Relaxed structures: I4/mmm In(001) on I4/m Nb5Te4(110)

10 cells of In(001) on 4 of Nb5Te4(110), with [120] along [001]; the film is strained by −0.3% and −1.2% in the plane and +2.0% along its normal. The learned potential PET-MAD placed the film on the substrate, for up to three pairs of terminations. DFT then relaxed up to 6 Å on each side of the interface, with the rest of the substrate held and the rest of the film rigid, and the same atoms of each slab alone.

The interface (In50Nb40Te32), relaxed in r2SCAN+rVV10:
122
Lattice="-7.3693 0 0 0 -14.6179 0 0 0 38.4" pbc="T T F"
Te -5.527 -12.959 7.014
Te -1.842 -12.959 7.014
Te -3.685 -5.65 7.014
Te 0 -5.65 7.014
Nb -5.529 -7.691 7.712
Nb -1.844 -7.691 7.712
Nb -3.687 -0.382 7.712
Nb -0.002 -0.382 7.712
Te -3.686 -9.806 7.776
Te -0.001 -9.806 7.776
Te -5.528 -2.497 7.776
Te -1.843 -2.497 7.776
Nb -3.685 -12.262 9.134
Nb 0 -12.262 9.134
Nb -5.527 -4.953 9.134
Nb -1.843 -4.953 9.134
Nb -5.527 -14.515 9.655
Nb -1.842 -14.515 9.655
Nb -3.685 -7.206 9.655
Nb 0 -7.206 9.655
Nb -5.526 -9.517 9.99
Nb -1.841 -9.517 9.99
Nb -7.368 -2.208 9.99
Nb -3.683 -2.208 9.99
Te -5.527 -12.024 11.292
Te -1.842 -12.024 11.292
Te -3.685 -4.715 11.292
Te 0 -4.715 11.292
Nb -3.685 -14.116 11.797
Nb 0 -14.116 11.797
Nb -5.527 -6.807 11.797
Nb -1.842 -6.807 11.797
Te -3.685 -8.95 12.078
Te 0 -8.95 12.078
Te -5.527 -1.642 12.078
Te -1.842 -1.642 12.078
Te -3.685 -12.976 14.328
Te 0 -12.976 14.328
Te -5.527 -5.667 14.328
Te -1.842 -5.667 14.328
Nb -3.685 -7.811 14.609
Nb 0 -7.811 14.609
Nb -5.527 -0.502 14.609
Nb -1.842 -0.502 14.609
Te -1.851 -9.89 15.118
Te 0 -2.578 15.138
Te -5.515 -9.842 15.356
Te -3.688 -2.533 15.354
Nb -5.447 -12.458 16.393
Nb -1.904 -12.365 16.403
Nb -7.253 -5.08 16.4
Nb -3.811 -5.136 16.416
Nb -1.861 -7.351 16.775
Nb -7.366 -0.04 16.798
Nb -5.518 -7.338 16.872
Nb -3.671 -0.034 16.88
Nb -3.474 -9.632 17.397
Nb -0.201 -9.538 17.354
Nb -5.717 -2.365 17.372
Nb -1.652 -2.195 17.399
Te -1.839 -4.747 18.419
Te -7.357 -12.071 18.484
Te -3.657 -12.223 18.649
Te -5.546 -4.944 18.703
Nb -5.686 -14.246 18.934
Nb -1.646 -14.261 19.047
Nb -3.419 -6.979 19.031
Nb -0.265 -6.978 18.969
Te -5.523 -8.926 19.326
Te -3.717 -1.656 19.362
Te -1.825 -9.191 19.685
Te -7.318 -1.794 19.65
In -2.03 -5.583 21.441
In -1.369 -12.395 21.564
In -5.54 -13.645 21.805
In -6.656 -6.646 21.843
In -3.87 -7.849 22.015
In -4.655 -4.163 22.039
In -2.311 -0.59 22.019
In -4.116 -10.935 22.261
In -7.215 -9.897 22.255
In -0.541 -3.181 22.367
In -5.012 -1.556 23.483
In -0.868 -7.694 24.333
In -0.269 -0.32 24.382
In -3.378 -13.539 24.483
In -6.351 -12.021 24.468
In -2.065 -10.575 24.585
In -5.169 -8.943 24.623
In -3.624 -6.006 24.588
In -6.731 -4.716 24.689
In -2.602 -2.955 24.761
In -6.28 -13.907 27.059
In -1.859 -12.445 27.059
In -4.806 -10.983 27.059
In -0.385 -9.521 27.059
In -3.332 -8.06 27.059
In -6.28 -6.598 27.059
In -1.859 -5.136 27.059
In -4.806 -3.674 27.059
In -0.385 -2.212 27.059
In -3.332 -0.751 27.059
In -4.072 -13.183 29.427
In -7.019 -11.721 29.427
In -2.598 -10.259 29.427
In -5.545 -8.798 29.427
In -1.124 -7.336 29.427
In -4.072 -5.874 29.427
In -7.019 -4.412 29.427
In -2.598 -2.95 29.427
In -5.545 -1.488 29.427
In -1.124 -0.027 29.427
In -6.282 -13.911 31.812
In -1.861 -12.449 31.812
In -4.808 -10.988 31.812
In -0.387 -9.526 31.812
In -3.335 -8.064 31.812
In -6.282 -6.602 31.812
In -1.861 -5.14 31.812
In -4.808 -3.679 31.812
In -0.387 -2.217 31.812
In -3.335 -0.755 31.812

The strained slab of I4/mmm In(001) alone (In50), relaxed in r2SCAN+rVV10:
50
Lattice="-7.3693 0 0 0 -14.6179 0 0 0 23.04" pbc="T T F"
In -5.89 -14.148 6.613
In -1.468 -12.687 6.613
In -4.416 -11.225 6.613
In -7.364 -9.763 6.613
In -2.942 -8.301 6.613
In -5.89 -6.839 6.613
In -1.468 -5.378 6.613
In -4.416 -3.916 6.613
In -7.364 -2.454 6.613
In -2.942 -0.992 6.613
In -3.679 -13.418 9.067
In -6.626 -11.956 9.067
In -2.205 -10.494 9.067
In -5.152 -9.032 9.067
In -0.731 -7.571 9.067
In -3.679 -6.109 9.067
In -6.626 -4.647 9.067
In -2.205 -3.185 9.067
In -5.152 -1.723 9.067
In -0.731 -0.262 9.067
In -5.883 -14.148 11.52
In -1.462 -12.686 11.52
In -4.409 -11.224 11.52
In -7.357 -9.762 11.52
In -2.936 -8.3 11.52
In -5.883 -6.839 11.52
In -1.462 -5.377 11.52
In -4.409 -3.915 11.52
In -7.357 -2.453 11.52
In -2.936 -0.991 11.52
In -3.675 -13.424 13.888
In -6.622 -11.962 13.888
In -2.201 -10.5 13.888
In -5.149 -9.038 13.888
In -0.727 -7.576 13.888
In -3.675 -6.115 13.888
In -6.622 -4.653 13.888
In -2.201 -3.191 13.888
In -5.149 -1.729 13.888
In -0.727 -0.267 13.888
In -5.886 -14.152 16.273
In -1.464 -12.69 16.273
In -4.412 -11.228 16.273
In -7.359 -9.766 16.273
In -2.938 -8.305 16.273
In -5.886 -6.843 16.273
In -1.464 -5.381 16.273
In -4.412 -3.919 16.273
In -7.359 -2.457 16.273
In -2.938 -0.996 16.273
